Relaxed surfaces of SnGe (F-43m)

Miller indices refer to the conventional cell with roughly a = 6.2 Å. A slab's termination, or an adsorbate's site, needn't be the most stable one. Unless it was free, the lattice is the bulk crystal's, which may come from another functional.

A (100) slab (6 Ge and 6 Sn atoms), relaxed in RPBE with the first 4 atoms held:
12
Lattice="4.4413 0 0 0 8.8827 0 0 0 22.1312" pbc="T T F"
Ge 2.221 0 10.28
Ge 2.221 4.441 10.28
Sn 0 0 11.851
Sn 0 4.441 11.851
Ge 0.074 6.006 7.073
Ge 0.372 3.669 7.956
Sn 2.557 2.211 8.617
Sn 2.281 6.616 8.626
Ge 0.022 2.2 13.488
Ge 4.424 6.625 13.558
Sn 2.201 7.935 14.399
Sn 2.24 1.926 15.153

A (100) slab (10 Ge and 10 Sn atoms), relaxed in r2SCAN with the first 8 atoms held:
20
Lattice="4.3338 0 0 0 8.6675 0 0 0 28.0699" pbc="T T F"
Sn 0 0 11.737
Sn 0 4.334 11.737
Ge 0 2.167 13.269
Ge 0 6.501 13.269
Sn 2.167 2.167 14.801
Sn 2.167 6.501 14.801
Ge 2.167 0 16.333
Ge 2.167 4.334 16.333
Ge 0 2.817 6.983
Ge 0 5.121 7.821
Sn 2.167 2.267 8.535
Sn 2.167 6.432 8.619
Ge 2.167 0.041 10.105
Ge 2.167 4.272 10.278
Sn 0 4.438 17.832
Sn 0 8.606 17.917
Ge 0 2.175 19.454
Ge 0 6.472 19.543
Sn 2.167 3.394 20.363
Sn 2.167 6.199 21.202

A (110) slab (7 Ge and 7 Sn atoms), relaxed in r2SCAN:
14
Lattice="4.3338 0 0 0 6.1289 0 0 0 27.2813" pbc="T T F"
Ge 2.167 1.695 6.789
Sn 0 0.374 7.621
Sn 2.167 2.924 9.222
Ge 0 4.48 9.299
Ge 2.167 1.453 11.448
Sn 0 6.035 11.479
Sn 2.167 2.956 13.641
Ge 0 4.491 13.641
Ge 2.167 1.453 15.833
Sn 0 6.035 15.802
Ge 0 4.48 17.983
Sn 2.167 2.924 18.059
Sn 0 0.374 19.66
Ge 2.167 1.695 20.492

A (111) slab (4 Ge and 4 Sn atoms), relaxed in r2SCAN with the first 4 atoms held:
8
Lattice="4.3338 0 0 -2.1669 3.7531 0 0 0 25.7801" pbc="T T F"
Ge 0 0 10.678
Sn 0 2.502 11.563
Ge 0 2.502 14.217
Sn 2.167 1.251 15.102
Ge 2.167 1.251 7.12
Sn 0 0 7.968
Ge 2.167 1.251 17.801
Sn 0 0 18.661

A (311) slab (8 Ge and 8 Sn atoms), relaxed in r2SCAN with the first 6 atoms held:
16
Lattice="4.3338 0 0 -2.1669 7.1867 0 0 0 28.6014" pbc="T T F"
Sn 2.167 0.653 12.222
Ge 0 5.227 12.684
Sn 2.167 4.573 14.07
Ge 2.167 1.96 14.532
Sn 0 1.307 15.918
Ge 2.167 5.88 16.38
Sn -0.004 0.188 8.298
Ge 2.165 1.83 8.346
Ge 2.166 4.378 8.769
Sn -0.001 3.964 10.339
Ge 0 1.326 10.821
Sn 0 5.251 17.8
Ge 0 2.595 18.222
Sn 2.167 2.208 19.715
Ge 0.001 6.595 20.18
Sn 2.167 5.204 21.028

A (211) slab (24 Ge and 24 Sn atoms), relaxed in r2SCAN with the first 16 atoms held:
48
Lattice="8.6675 0 0 0 10.6155 0 0 0 28.0415" pbc="T T F"
Ge 0 4.423 12.144
Ge 4.334 4.423 12.144
Sn 0 7.077 12.144
Sn 4.334 7.077 12.144
Ge 2.167 0.885 13.395
Ge 6.501 0.885 13.395
Sn 2.167 3.538 13.395
Sn 6.501 3.538 13.395
Sn 0 0 14.646
Sn 4.334 0 14.646
Ge 0 7.962 14.646
Ge 4.334 7.962 14.646
Ge 2.167 4.423 15.897
Ge 6.501 4.423 15.897
Sn 2.167 7.077 15.897
Sn 6.501 7.077 15.897
Sn 0.634 0.252 6.986
Sn 3.688 0.256 6.973
Ge 0.176 8.418 7.795
Ge 4.159 8.423 7.78
Ge 2.169 4.143 7.887
Sn 2.171 6.781 8.415
Sn 6.5 7.256 8.381
Ge 6.501 4.647 8.922
Ge 4.324 0.846 9.563
Ge 0.014 0.852 9.579
Sn 4.17 3.549 9.591
Sn 0.167 3.553 9.592
Sn 2.175 0.031 10.895
Sn 6.497 0.049 10.858
Ge 2.166 7.968 10.869
Ge 6.502 8.009 10.962
Ge 8.659 0.818 17.114
Sn 4.334 3.516 17.135
Sn 8.666 3.486 17.112
Ge 4.338 0.867 17.19
Sn 2.127 0.06 18.484
Sn 6.538 0.056 18.5
Ge 2.379 7.974 18.458
Ge 6.293 7.97 18.46
Sn 0.003 7.045 19.069
Ge 0.001 4.477 19.643
Ge 4.332 4.396 19.675
Sn 4.334 7.125 20.195
Sn 2.119 3.011 20.32
Sn 6.548 3.015 20.317
Ge 1.315 0.634 21.053
Ge 7.352 0.639 21.061
